Relaxed structures from a DFT study of an O vacancy near the interface of amorphous SiO2 on amorphous InGaZnO4 (model 2)

They can include metastable forms and reference structures, such as a clean host or a free molecule. Learned potentials proposed many of the starting structures, and made any amorphous part.

A periodic cell (Ga40In40O299Si70Zn40, charge +1, net moment 1 μB), relaxed in HSE06:
489
Lattice="11 11 0 -11 11 0 0 0 26.7144" pbc="T T T"
In -2.67 16.675 0.043
In -2.651 5.67 0.053
In 0.008 9.035 0.09
O -7.447 9.087 0.101
O 3.526 9.068 0.127
O -4.05 12.378 0.079
O 6.94 12.392 0.13
In 0.011 20.042 0.091
Zn -1.993 12.138 0.199
Zn 9 12.133 0.215
O -3.777 3.885 0.52
O -3.774 14.871 0.495
Zn -0.298 3.499 0.628
Zn -0.31 14.513 0.623
O -4.262 6.86 0.729
O 6.719 6.863 0.735
O -4.176 9.429 0.904
O 6.828 9.433 0.923
Zn -5.122 11.09 0.922
O -1.25 10.549 0.978
O 9.755 10.551 0.995
Zn 5.88 11.091 0.962
Ga -8.441 10.541 1.108
Ga 2.543 10.544 1.111
Zn 2.686 7.58 1.238
Zn 2.705 18.59 1.219
O -1.212 7.854 1.351
O -1.199 18.86 1.364
O -1.515 2.386 1.746
Zn 2.329 2.586 1.745
O 3.987 6.274 1.718
O -1.519 13.385 1.737
Zn 2.319 13.595 1.736
O 3.995 17.281 1.711
O 1.467 9.185 1.811
O -6.756 11.028 1.803
O 4.228 11.024 1.809
O 1.493 20.18 1.809
O 0.971 4.078 2.033
O 0.96 15.087 2.031
O -1.961 16.323 2.048
O -1.945 5.321 2.055
O -9.36 11.866 2.153
O 1.628 11.873 2.152
Zn -0.27 6.53 2.335
In -2.482 9.235 2.27
In 8.525 9.23 2.28
Zn -0.266 17.523 2.334
Zn -0.443 0.756 2.434
Zn -0.451 11.76 2.431
In -3.104 3.426 2.595
In -5.242 6.667 2.595
In 5.749 6.665 2.602
In -3.106 14.428 2.585
O 1.51 6.844 2.942
O 1.516 17.841 2.939
O -7.483 14.365 2.972
O 3.507 14.367 2.971
In 2.873 5.285 3.214
In 2.878 16.291 3.21
O -4.398 13.025 3.384
O 6.595 13.026 3.389
O -3.518 7.646 3.454
O 7.478 7.643 3.459
Ga -6.435 10.281 3.486
Ga 4.55 10.279 3.493
O -2.066 10.824 3.533
O 8.923 10.822 3.541
O -4.235 5.079 3.645
Ga 1.633 8.599 3.642
O -4.24 16.076 3.647
Ga 1.646 19.596 3.636
O -7.46 8.777 3.738
O 3.526 8.775 3.739
In 0.091 3.635 3.849
Ga -2.497 5.983 3.804
O -4.639 10.2 3.781
O 6.347 10.201 3.78
Ga -2.499 16.979 3.802
In 0.092 14.642 3.853
Zn -6.196 13.417 4.022
Zn 4.796 13.42 4.022
O 0.156 1.654 4.222
O 0.155 12.661 4.227
Zn -9.089 11.829 4.267
Zn 1.905 11.835 4.264
O -1.848 4.056 4.376
O 4.45 6.284 4.43
O -0.913 6.692 4.404
Ga -3.636 11.676 4.417
Ga 7.354 11.673 4.421
O -1.851 15.054 4.373
O 4.456 17.285 4.424
O -0.91 17.682 4.399
O -7.14 11.641 4.511
O 3.849 11.644 4.513
O 0.916 10.02 4.619
O 0.919 21.016 4.611
O 1.55 4.668 5.09
Zn -4.113 8.69 5.124
Zn 6.876 8.69 5.122
Zn -0.912 11.119 5.146
Zn 10.084 11.118 5.143
O 1.551 15.669 5.095
Ga -5.26 16.158 5.335
Ga 5.741 16.161 5.332
Ga -7.279 7.737 5.466
Ga 3.713 7.735 5.469
O 1.782 7.798 5.55
O 1.789 18.796 5.546
O -2.385 12.348 5.645
O 8.611 12.348 5.644
O -6.437 14.68 5.588
O 4.563 14.682 5.588
O -5.967 9.027 5.985
O 5.023 9.028 5.984
Ga 2.774 3.643 6.142
In 0.25 6.365 6.113
O -4.36 6.735 6.144
O 6.633 6.732 6.149
O -2.689 9.574 6.114
O 8.3 9.572 6.11
Ga 2.775 14.647 6.149
In 0.252 17.364 6.11
O -4.837 11.978 6.265
O 6.156 11.977 6.263
O -8.657 12.839 6.272
O 2.35 12.84 6.29
In -1.994 3.249 6.387
O -3.956 4.234 6.412
In -1.993 14.251 6.388
O -3.956 15.232 6.417
Ga 1.092 9.505 6.468
In -6.689 11.078 6.526
In 4.299 11.086 6.531
Ga 1.094 20.501 6.46
O -0.002 10.998 6.921
O -0.002 21.993 6.914
O 3.945 6.706 7.048
O 3.952 17.704 7.042
O -1.453 5.322 7.087
O -1.458 16.325 7.091
Ga -3.265 5.801 7.328
O -8.306 9.901 7.267
O 2.691 9.902 7.277
Zn -3.148 11.39 7.286
Zn 7.847 11.39 7.282
Zn -4.842 13.698 7.29
Zn 6.153 13.702 7.282
Ga -3.27 16.8 7.332
Ga 0.88 1.515 7.402
O -0.147 3.031 7.377
Ga 0.881 12.518 7.414
O -0.145 14.034 7.379
O -0.133 19.342 7.439
Zn -5.448 7.754 7.505
Zn 5.545 7.757 7.505
O -0.129 8.35 7.456
Ga -1.952 8.845 7.588
Ga -1.954 19.84 7.578
O 2.81 4.136 7.899
O 2.813 15.141 7.906
O -2.949 13.281 8.138
O 8.045 13.283 8.129
O 1.045 6.112 8.174
O 1.045 17.112 8.171
Ga 2.947 5.969 8.372
O -2.785 7.4 8.351
Ga 2.952 16.976 8.372
O -2.793 18.404 8.355
Zn -0.083 4.546 8.591
O -6.602 11.631 8.601
O 4.399 11.628 8.608
Zn -0.088 15.549 8.594
O -2.632 10.124 8.796
O 8.369 10.125 8.786
Zn -7.682 13.525 8.883
Zn 3.316 13.53 8.891
O -5.598 14.081 9.023
O 5.399 14.082 9.017
O -3.824 5.27 9.074
O 5.411 8.746 9.077
O -5.585 8.752 9.071
O -9.37 12.486 9.084
O 1.629 12.488 9.098
O -3.832 16.274 9.08
Ga 0.642 7.834 9.236
In -7.464 9.714 9.173
In 3.536 9.716 9.181
Ga 0.641 18.827 9.226
O 2.551 18.75 9.549
O 2.549 7.755 9.558
Ga -2.401 2.714 9.803
O 4.139 5.764 9.826
Ga -2.311 6.204 9.827
Ga -2.402 13.709 9.816
O 4.158 16.777 9.816
Ga -2.314 17.202 9.832
Ga -5.366 15.668 9.93
Ga 5.64 15.669 9.924
Zn -1.179 10.583 10.032
Zn 9.832 10.582 10.011
O 0.495 20.584 10.034
O -1.515 4.404 10.128
O 0.485 9.582 10.07
O -1.518 15.403 10.133
O -1.058 1.517 10.198
O -0.696 7.093 10.246
O -1.056 12.517 10.214
O -0.7 18.097 10.241
In -3.974 8.99 10.3
In 7.04 8.985 10.282
In -5.726 12.359 10.41
In 5.282 12.363 10.409
Ga 0.675 1.998 10.537
Ga 0.677 12.995 10.556
O 1.036 3.789 10.916
O -7.304 13.645 10.863
O 3.703 13.647 10.868
O 1.036 14.787 10.929
Ga 3.665 7.08 11.143
O -7.532 10.565 11.059
O 3.462 10.57 11.067
O -3.649 13.175 11.11
O 7.353 13.176 11.094
Ga 3.674 18.085 11.139
O -3.146 7.157 11.189
O -3.153 18.154 11.191
O -4.91 10.658 11.304
O 6.096 10.651 11.299
O -2.292 9.754 11.536
O 8.72 9.751 11.52
Ga 2.736 3.896 11.694
In -9.449 10.104 11.74
Ga 2.74 14.897 11.7
In 1.551 10.111 11.769
O -5.1 15.768 11.764
O 5.919 15.766 11.755
Zn -0.432 4.684 11.91
O -5.733 7.873 11.892
O 5.257 7.86 11.896
Zn -0.434 15.682 11.919
O 0.908 1.092 12.109
O 0.914 12.1 12.138
O 2.984 16.676 12.247
O 2.967 5.675 12.258
In -1.37 7.964 12.253
O 2.675 8.261 12.287
In -1.377 18.958 12.256
O 2.675 19.26 12.278
In -3.37 11.427 12.43
In 7.657 11.43 12.397
In -6.631 9.649 12.75
In 4.389 9.652 12.729
Zn -4.101 14.402 12.68
Zn 6.905 14.398 12.676
O -0.265 6.315 12.847
In -4.335 6.441 12.773
O -0.264 17.317 12.845
In -4.351 17.44 12.783
Zn 1.428 7.046 13.15
Zn 1.43 18.047 13.168
O 0.278 9.057 13.329
O 0.28 20.061 13.296
O 2.615 3.412 13.47
O -4.801 12.827 13.498
O 6.216 12.805 13.473
O 2.618 14.429 13.478
O -0.666 3.452 13.621
O -2.934 4.723 13.572
O -0.68 14.456 13.631
O -2.952 15.727 13.578
O -8.582 10.481 13.797
O 2.421 10.459 13.829
O -2.886 18.587 13.847
In 0.952 2.103 13.883
O -2.854 7.586 13.856
O -2.073 11.649 13.906
O 8.947 11.691 13.875
In 0.955 13.135 13.905
O -5.448 10.476 14.191
O 5.543 10.458 14.2
In 3.452 5.09 14.271
In 3.475 16.113 14.262
O -5.717 6.242 14.43
O 5.231 6.251 14.455
Si 1.109 9.851 14.507
Si 1.114 20.849 14.478
Si -1.829 4.075 14.586
Si -1.847 15.082 14.598
Si 5.617 11.975 14.736
Si -5.393 11.984 14.755
O -10.854 11.056 15.001
O 0.147 11.061 15.033
O 2.141 6.499 15.081
O 2.162 17.512 15.059
Si -1.489 10.948 15.195
Si 9.509 10.957 15.158
O -6.835 12.568 15.226
O 4.181 12.579 15.19
Si -2.849 8.094 15.386
O -1.99 9.441 15.425
O 8.96 9.468 15.363
Si -2.865 19.098 15.379
O -2.68 3.019 15.476
O -2.696 13.998 15.46
O -6.989 8.246 15.624
O 1.625 2.443 15.736
Si -5.71 7.262 15.722
O -1.126 4.999 15.758
Si 5.274 7.234 15.77
O 6.572 8.148 15.844
O -4.411 8.177 15.826
O 3.982 8.216 15.785
O 1.399 8.909 15.795
O 1.661 13.457 15.75
O -1.165 15.997 15.771
O 1.418 19.911 15.751
O 6.595 12.126 16.035
Si 2.505 18.767 16.037
Si 2.457 7.741 16.063
O -4.417 12.127 16.057
Si -7.85 13.407 16.13
Si 3.197 13.44 16.107
O 3.827 3.998 16.187
O 3.893 15.017 16.152
O -2.204 7.173 16.54
O -1.836 11.754 16.544
O 9.178 11.755 16.513
Si -3.035 12.831 16.512
Si 7.977 12.824 16.499
O -2.172 18.209 16.516
O 5.086 6.207 17.012
O -5.909 6.253 16.972
Si -1.6 5.798 17.072
Si -1.635 16.813 17.089
Si 4.626 4.728 17.447
Si 4.682 15.763 17.419
O 3.258 12.966 17.639
O 2.522 18.47 17.608
O 2.366 7.394 17.665
O -7.833 12.919 17.659
O 5.987 14.94 17.792
O -5.127 14.851 17.868
O -2.81 16.047 17.896
O -2.635 4.993 18.003
O -3.064 13.405 18.024
O 7.946 13.366 18.021
O -0.404 6.209 18.142
O -0.484 17.133 18.177
O -10.242 11.714 18.418
O 0.825 11.822 18.391
Si -3.581 3.79 18.525
Si -3.64 14.819 18.514
O 3.624 4.857 18.688
O 3.709 15.807 18.677
Si -8.974 12.7 18.768
Si 2.136 12.761 18.763
Si 2.419 7.819 19.191
Si 2.569 18.889 19.164
O 1.397 3.118 19.251
O -1.012 9.828 19.253
O 1.533 14.151 19.3
O -1.107 20.716 19.282
O -8.032 9.433 19.394
O 2.763 9.331 19.497
Si -0.102 11.166 19.547
Si 10.874 10.993 19.588
Si -0.045 6.498 19.666
Si -0.135 17.503 19.719
O 1.137 18.486 19.764
O 3.036 11.973 19.872
O -8.095 12.038 19.957
O 3.666 18.049 19.979
O -3.664 3.824 20.127
O -3.707 14.901 20.118
Si 3.758 5.358 20.218
O 3.185 6.886 20.217
Si 3.839 16.468 20.157
O -1.086 12.209 20.309
O -1.057 1.084 20.362
O 0.374 5.196 20.486
O -0.893 7.568 20.499
Si -8.417 10.554 20.505
Si 2.558 10.599 20.54
O 0.169 16.098 20.486
O -1.285 18.376 20.471
Si -1.545 9.077 20.624
Si -1.687 19.937 20.627
Si 1.338 3.861 20.674
O 5.253 5.411 20.731
O -10.011 10.473 20.656
O 0.975 10.681 20.676
Si 1.331 14.981 20.674
O 5.294 16.29 20.757
O -3.13 9.003 20.962
O 7.721 8.994 20.978
O 2.701 15.764 21.049
O 2.785 4.447 21.106
Si 6.502 15.442 21.373
Si -4.534 15.53 21.359
O 0.906 2.8 21.781
O 9.833 9.941 21.848
O -1.086 10.079 21.842
Si 9.396 11.547 21.798
Si -1.583 11.67 21.769
O 1.06 13.857 21.798
O -7.718 10.389 21.918
O 3.234 10.397 21.948
O -3.194 11.522 21.85
O 7.777 11.49 21.877
O -3.585 5.451 22.204
Si -3.662 9.982 22.2
Si 7.268 9.966 22.228
O -5.206 14.355 22.228
O -3.628 16.518 22.211
O -5.25 9.829 22.264
O 5.677 9.831 22.311
O 5.862 14.26 22.255
Si -6.509 10.574 22.948
O -0.965 12.612 22.908
O -0.995 1.479 22.962
Si 4.434 10.576 23.004
Si 0.423 2.223 23.208
O -6.073 12.098 23.231
Si 0.483 13.299 23.189
O 4.87 12.089 23.314
O -1.337 4.993 23.381
O -2.163 7.389 23.352
O -1.373 15.984 23.398
O -2.151 18.398 23.382
Si -2.708 5.862 23.495
Si -2.726 16.883 23.501
Si -5.714 13.627 23.561
Si 5.294 13.612 23.599
O -3.068 9.728 23.689
O 7.86 9.708 23.721
O -9.64 12.189 24.037
O 1.362 12.222 24.03
O 0.472 3.464 24.216
O -7.085 14.293 24.159
O 3.938 14.332 24.165
O 0.504 14.517 24.225
O 0.971 5.983 24.289
O -6.995 9.922 24.33
O 0.933 17.037 24.286
Si -2.088 8.633 24.391
O 3.922 9.899 24.359
Si -2.108 19.651 24.407
Si -0.203 4.885 24.502
Si -0.219 15.917 24.502
O -4.565 13.792 24.701
O 6.439 13.774 24.741
O 3.237 7.346 24.798
O 3.22 18.386 24.765
O -3.44 5.597 24.874
O -0.649 9.11 24.856
O -3.474 16.614 24.871
O -0.686 20.17 24.874
Si -6.963 8.67 25.344
Si 2.086 6.367 25.398
Si 4.019 8.653 25.375
Si 2.074 17.406 25.373
O -5.394 8.281 25.456
O 5.599 8.317 25.474
Si 1.196 1.264 25.666
Si 3.457 3.495 25.694
Si 1.198 12.289 25.66
Si 3.456 14.533 25.694
O -2.819 8.148 25.777
O -2.822 19.14 25.798
O 2.8 4.953 25.892
O 2.792 15.991 25.869
O -0.776 4.895 26.034
O -0.787 15.916 26.037
O -0.224 1.828 26.184
O 2.358 2.371 26.246
O -0.226 12.847 26.173
O 2.356 13.403 26.242
O -9.458 10.816 26.274
O 1.545 10.84 26.268
Si -4.65 13.843 26.326
Si 6.34 13.852 26.362
Si -4.233 8.207 26.544
O 1.335 7.133 26.599
Si 6.762 8.215 26.559
O -6.246 14.13 26.63
O 4.744 14.167 26.646
O 1.342 18.167 26.589

A periodic cell (Ga40In40O299Si70Zn40), relaxed in HSE06:
489
Lattice="11 11 0 -11 11 0 0 0 26.7144" pbc="T T T"
In -2.663 5.656 0.037
In -2.669 16.667 0.038
In 0.008 9.035 0.094
O -7.447 9.083 0.106
O 3.535 9.071 0.125
O -4.053 12.377 0.093
O 6.941 12.378 0.119
In 0.011 20.04 0.088
Zn -1.997 12.135 0.204
Zn 9.003 12.13 0.205
O -3.778 3.866 0.505
O -3.774 14.867 0.502
Zn -0.3 3.496 0.621
Zn -0.308 14.508 0.625
O -4.266 6.851 0.733
O 6.721 6.853 0.735
O -4.173 9.421 0.909
O 6.827 9.422 0.919
Zn -5.124 11.077 0.918
Zn 5.875 11.076 0.943
O 9.754 10.549 0.992
O -1.251 10.55 0.987
Ga -8.443 10.542 1.103
Ga 2.547 10.542 1.111
Zn 2.692 7.58 1.232
Zn 2.704 18.59 1.22
O -1.201 7.863 1.371
O -1.196 18.863 1.367
O -1.516 2.383 1.741
Zn 2.327 2.588 1.731
O 3.989 6.273 1.718
O -1.518 13.385 1.745
Zn 2.322 13.591 1.732
O 3.992 17.279 1.713
O 1.475 9.183 1.812
O -6.758 11.026 1.802
O 4.232 11.024 1.809
O 1.491 20.182 1.807
O 0.966 4.08 2.031
O -1.954 5.32 2.047
O 0.963 15.085 2.034
O -1.959 16.323 2.05
O -9.36 11.867 2.151
O 1.634 11.87 2.157
Zn -0.266 6.519 2.328
In -2.48 9.235 2.277
In 8.525 9.231 2.277
Zn -0.266 17.52 2.331
Zn -0.443 0.756 2.429
Zn -0.447 11.758 2.431
In -3.105 3.423 2.587
In -5.245 6.665 2.597
In 5.751 6.664 2.601
In -3.106 14.427 2.587
O 1.512 6.84 2.943
O 1.514 17.842 2.939
O -7.49 14.361 2.971
O 3.508 14.364 2.97
In 2.874 5.283 3.213
In 2.874 16.287 3.208
O -4.4 13.027 3.392
O 6.598 13.027 3.392
O -3.52 7.644 3.457
O 7.479 7.643 3.458
Ga -6.437 10.28 3.485
Ga 4.555 10.279 3.493
O -2.07 10.825 3.539
O 8.925 10.822 3.539
O -4.237 5.076 3.643
Ga 1.635 8.596 3.64
O -4.239 16.075 3.647
Ga 1.644 19.596 3.635
O -7.462 8.776 3.737
O 3.53 8.775 3.739
In 0.092 3.635 3.847
Ga -2.497 5.98 3.797
O -4.642 10.2 3.781
O 6.351 10.201 3.781
Ga -2.498 16.979 3.801
In 0.09 14.639 3.852
Zn -6.2 13.417 4.021
Zn 4.797 13.418 4.021
O 0.157 1.654 4.22
O 0.154 12.658 4.226
Zn -9.089 11.83 4.261
Zn 1.907 11.834 4.266
O -1.849 4.051 4.371
O 4.451 6.282 4.428
O -0.911 6.683 4.4
Ga -3.64 11.675 4.424
Ga 7.357 11.673 4.423
O -1.851 15.054 4.376
O 4.453 17.282 4.424
O -0.91 17.682 4.401
O -7.142 11.64 4.511
O 3.853 11.642 4.516
O 0.917 10.018 4.617
O 0.92 21.016 4.611
O 1.55 4.666 5.09
Zn -4.116 8.689 5.125
Zn 6.881 8.689 5.123
Zn -0.914 11.119 5.147
Zn 10.086 11.117 5.142
O 1.55 15.669 5.093
Ga -5.26 16.157 5.333
Ga 5.741 16.158 5.33
Ga -7.281 7.736 5.465
Ga 3.715 7.735 5.468
O 1.784 7.796 5.548
O 1.788 18.796 5.546
O 8.615 12.347 5.646
O -6.438 14.68 5.586
O 4.562 14.681 5.586
O -2.385 12.348 5.651
O -5.969 9.026 5.984
O 5.027 9.026 5.982
Ga 2.774 3.644 6.145
In 0.25 6.363 6.112
O -4.364 6.731 6.142
O 6.635 6.732 6.145
O -2.692 9.573 6.112
O 8.306 9.57 6.109
Ga 2.774 14.648 6.147
In 0.251 17.363 6.113
O -4.838 11.976 6.265
O 6.162 11.975 6.264
O -8.653 12.839 6.276
O 2.346 12.842 6.283
In -1.991 3.249 6.386
O -3.955 4.231 6.408
In -1.992 14.251 6.392
O -3.957 15.231 6.414
Ga 1.094 9.504 6.466
In -6.693 11.08 6.528
In 4.306 11.08 6.532
Ga 1.095 20.501 6.461
O 0 10.998 6.918
O 0.001 21.995 6.913
O 3.947 6.705 7.045
O 3.949 17.704 7.042
O -1.454 5.319 7.084
O -1.457 16.322 7.09
Ga -3.265 5.799 7.324
O -8.307 9.901 7.27
O 2.693 9.901 7.275
Zn -3.148 11.39 7.29
Zn 7.853 11.39 7.286
Zn -4.842 13.699 7.289
Zn 6.159 13.7 7.285
Ga -3.268 16.8 7.329
Ga 0.882 1.515 7.406
O -0.142 3.033 7.375
O -0.131 8.349 7.449
Ga 0.88 12.519 7.412
O -0.144 14.036 7.382
O -0.133 19.344 7.441
Zn -5.449 7.753 7.505
Zn 5.548 7.754 7.504
Ga -1.954 8.844 7.587
Ga -1.955 19.841 7.582
O 2.811 4.141 7.901
O 2.814 15.142 7.903
O -2.953 13.283 8.139
O 8.05 13.284 8.13
O 1.043 6.112 8.17
O 1.044 17.11 8.172
O -2.788 7.398 8.344
Ga 2.947 5.976 8.373
Ga 2.951 16.978 8.373
O -2.792 18.402 8.351
Zn -0.081 4.545 8.597
O -6.6 11.631 8.602
O 4.398 11.631 8.605
Zn -0.084 15.546 8.605
O -2.634 10.123 8.794
O 8.368 10.125 8.787
Zn -7.683 13.532 8.888
Zn 3.318 13.529 8.887
O -5.602 14.085 9.019
O 5.401 14.083 9.015
O -3.824 5.268 9.069
O -5.586 8.754 9.068
O 5.413 8.755 9.067
O -9.367 12.488 9.087
O 1.632 12.487 9.092
O -3.832 16.273 9.073
Ga 0.64 7.836 9.233
In -7.463 9.715 9.177
In 3.536 9.716 9.184
Ga 0.639 18.83 9.229
O 2.549 18.75 9.548
O 2.546 7.754 9.551
Ga -2.399 2.713 9.808
O 4.145 5.773 9.822
Ga -2.312 6.203 9.824
Ga -2.405 13.708 9.819
O 4.16 16.779 9.815
Ga -2.318 17.202 9.832
Ga -5.366 15.672 9.927
Ga 5.642 15.67 9.924
Zn -1.186 10.584 10.037
Zn 9.822 10.582 10.024
O 0.489 20.585 10.04
O -1.514 4.404 10.127
O 0.482 9.586 10.06
O -1.523 15.403 10.134
O -1.052 1.518 10.192
O -0.701 7.098 10.236
O -1.054 12.519 10.202
O -0.704 18.097 10.237
In -3.981 8.986 10.306
In 7.026 8.983 10.297
In -5.724 12.365 10.412
In 5.281 12.367 10.412
Ga 0.678 1.999 10.543
Ga 0.677 12.997 10.549
O 1.039 3.792 10.916
O -7.303 13.649 10.865
O 3.701 13.653 10.862
O 1.033 14.793 10.911
O -7.537 10.564 11.062
O 3.46 10.569 11.067
O -3.652 13.172 11.109
O 7.355 13.176 11.097
Ga 3.676 18.083 11.143
Ga 3.664 7.078 11.151
O -3.149 7.156 11.182
O -3.157 18.152 11.19
O -4.916 10.659 11.3
O 6.091 10.657 11.293
O 8.71 9.748 11.524
O -2.299 9.754 11.536
Ga 2.739 3.9 11.703
In -9.454 10.107 11.745
Ga 2.734 14.9 11.695
In 1.546 10.111 11.762
O -5.089 15.769 11.755
O 5.925 15.766 11.751
Zn -0.427 4.684 11.92
O -5.731 7.876 11.889
O 5.259 7.872 11.889
Zn -0.436 15.678 11.923
O 0.908 1.097 12.117
O 0.915 12.103 12.128
O 2.985 16.675 12.246
O 2.98 5.673 12.262
In -1.369 7.966 12.252
O 2.671 8.26 12.281
In -1.379 18.957 12.258
O 2.674 19.258 12.277
In -3.387 11.42 12.443
In 7.636 11.424 12.415
In 4.367 9.647 12.749
Zn -4.095 14.405 12.681
Zn 6.921 14.404 12.679
O -0.256 6.324 12.834
In -4.33 6.439 12.776
In -6.637 9.646 12.756
O -0.259 17.318 12.838
In -4.355 17.442 12.787
Zn 1.429 7.059 13.192
Zn 1.432 18.046 13.174
O 0.284 9.063 13.318
O 0.281 20.061 13.298
O 2.609 3.416 13.475
O -4.809 12.837 13.497
O 6.209 12.821 13.472
O 2.606 14.428 13.468
O -0.666 3.466 13.627
O -2.929 4.734 13.57
O -0.674 14.458 13.627
O -2.941 15.73 13.569
O -2.854 7.59 13.842
O -8.58 10.474 13.798
O 2.426 10.466 13.817
O -2.881 18.587 13.844
In 0.947 2.115 13.893
O -2.059 11.666 13.886
O 8.953 11.681 13.867
In 0.952 13.122 13.907
O -5.437 10.485 14.177
O 5.558 10.473 14.181
In 3.441 5.096 14.292
In 3.47 16.102 14.267
O -5.722 6.233 14.42
O 5.237 6.248 14.442
Si 1.119 9.849 14.504
Si 1.115 20.848 14.482
Si -1.828 4.093 14.6
Si -1.841 15.085 14.595
Si 5.614 11.986 14.736
Si -5.395 11.99 14.757
O -10.854 11.053 15.004
O 0.153 11.067 15.012
O 2.137 6.511 15.076
O 2.162 17.509 15.062
Si -1.484 10.954 15.176
Si 9.509 10.955 15.158
O -6.838 12.56 15.235
O 4.174 12.58 15.186
Si -2.844 8.093 15.377
O -1.998 9.452 15.391
O 8.962 9.465 15.364
Si -2.87 19.097 15.377
O -2.686 3.014 15.456
O -2.692 14.003 15.453
O -6.985 8.238 15.613
O 1.629 2.438 15.742
Si -5.705 7.253 15.713
O 3.978 8.217 15.735
O 1.658 13.461 15.746
O -1.138 5.006 15.774
Si 5.265 7.239 15.759
O -4.412 8.176 15.803
O 6.567 8.155 15.827
O 1.404 8.91 15.781
O -1.157 16.002 15.766
O 1.421 19.907 15.75
O -4.409 12.127 16.049
O 6.593 12.132 16.031
Si 2.511 18.765 16.038
Si 2.459 7.741 16.099
Si -7.846 13.409 16.143
Si 3.191 13.435 16.115
O 3.833 3.995 16.185
O 3.884 15.015 16.154
O -2.2 7.183 16.524
O -1.828 11.758 16.525
O 9.173 11.758 16.508
Si -3.027 12.833 16.506
Si 7.975 12.832 16.495
O -2.184 18.203 16.513
O -5.898 6.241 16.961
O 5.093 6.206 16.991
Si -1.593 5.818 17.105
Si -1.624 16.816 17.088
Si 4.637 4.732 17.447
Si 4.672 15.76 17.424
O 3.259 12.959 17.64
O 2.54 18.483 17.61
O 2.398 7.402 17.662
O -7.829 12.922 17.669
O -5.095 14.858 17.822
O 5.949 14.911 17.824
O -2.774 16.038 17.913
O -2.701 5.013 17.957
O -3.051 13.399 18.017
O 7.946 13.378 18.011
O -0.432 6.213 18.159
O -0.464 17.157 18.161
O -10.23 11.731 18.429
O 0.81 11.834 18.409
Si -3.592 3.8 18.52
Si -3.628 14.813 18.509
O 3.659 4.822 18.697
O 3.681 15.842 18.668
Si -8.967 12.73 18.79
Si 2.162 12.71 18.786
Si 2.17 7.7 19.249
Si 2.583 18.905 19.167
O 1.403 3.139 19.262
O -0.979 9.846 19.286
O 1.596 14.112 19.345
O -1.091 20.723 19.284
O -8.025 9.449 19.394
O 2.491 9.258 19.555
Si 10.885 11.006 19.591
Si -0.119 11.21 19.586
Si 0.101 6.62 19.651
Si -0.118 17.509 19.709
O 3.078 11.86 19.825
O 1.153 18.494 19.764
O -8.086 12.053 19.971
O 3.681 18.07 19.987
O -3.658 3.816 20.125
O 3.283 6.935 20.147
O -3.709 14.879 20.111
Si 3.766 5.409 20.209
Si 3.843 16.485 20.153
O -1.162 12.229 20.309
O -1.057 1.086 20.365
O 0.333 5.218 20.477
O -0.954 7.555 20.495
Si 2.493 10.539 20.546
Si -8.411 10.569 20.508
O 0.191 16.094 20.455
O -1.267 18.38 20.467
Si -1.545 9.056 20.628
Si -1.672 19.942 20.627
Si 1.316 3.936 20.668
O 5.264 5.395 20.742
O -10.005 10.482 20.662
Si 1.355 14.982 20.681
O 5.304 16.29 20.729
O 0.945 10.884 20.781
O -3.145 9.029 20.958
O 7.736 8.998 20.977
O 2.777 4.501 21.096
O 2.713 15.787 21.06
Si 6.505 15.441 21.36
Si -4.534 15.512 21.352
O 0.919 2.841 21.78
Si 9.409 11.55 21.805
Si -1.604 11.669 21.779
O 1.065 13.892 21.829
O 9.845 9.942 21.853
O -1.113 10.08 21.856
O 3.214 10.345 21.944
O -7.72 10.388 21.924
O -3.214 11.533 21.904
O 7.79 11.491 21.895
O -3.598 5.449 22.207
Si -3.664 9.98 22.21
Si 7.272 9.966 22.226
O -5.187 14.331 22.233
O 5.847 14.268 22.246
O -3.609 16.488 22.206
O -5.255 9.823 22.281
O 5.683 9.837 22.306
O -0.967 12.614 22.913
O -0.974 1.484 22.961
Si -6.513 10.57 22.956
Si 4.417 10.564 22.977
Si 0.443 2.245 23.191
Si 0.48 13.291 23.195
O -6.083 12.092 23.257
O 4.835 12.09 23.275
O -1.353 4.966 23.395
O -2.153 7.372 23.37
O -1.36 15.97 23.403
O -2.145 18.38 23.381
Si -2.714 5.85 23.492
Si -2.718 16.863 23.495
Si -5.71 13.621 23.564
Si 5.277 13.602 23.579
O -3.086 9.703 23.706
O 7.86 9.691 23.72
O -9.626 12.203 24.028
O 1.36 12.212 24.037
O 0.481 3.465 24.232
O -7.076 14.3 24.162
O 3.929 14.327 24.164
O 0.956 5.99 24.295
O -7.006 9.912 24.336
O 0.502 14.496 24.255
O 0.942 17.021 24.292
Si -2.089 8.622 24.396
O 3.94 9.906 24.36
Si -2.108 19.635 24.402
Si -0.207 4.881 24.503
Si -0.211 15.903 24.51
O 6.423 13.747 24.726
O -4.564 13.784 24.711
O 3.228 7.354 24.797
O 3.228 18.372 24.776
O -3.46 5.587 24.867
O -0.656 9.113 24.867
O -3.468 16.597 24.868
O -0.686 20.156 24.873
Si -6.961 8.663 25.348
Si 2.079 6.371 25.395
Si 4.021 8.656 25.367
Si 2.079 17.394 25.381
O -5.392 8.28 25.464
O 5.597 8.3 25.473
Si 1.2 1.27 25.654
Si 3.459 3.502 25.691
Si 1.195 12.282 25.663
Si 3.454 14.522 25.694
O -2.812 8.127 25.79
O -2.82 19.124 25.797
O 2.799 4.959 25.89
O 2.794 15.98 25.883
O -0.779 4.895 26.039
O -0.782 15.916 26.046
O -0.221 1.824 26.185
O 2.359 2.377 26.248
O -0.226 12.836 26.19
O 2.356 13.393 26.25
O -9.454 10.821 26.266
O 1.543 10.833 26.274
Si -4.654 13.84 26.333
Si 6.337 13.835 26.347
Si -4.229 8.197 26.548
O 1.335 7.133 26.604
Si 6.762 8.202 26.555
O -6.248 14.136 26.637
O 4.745 14.152 26.643
O 1.342 18.159 26.592
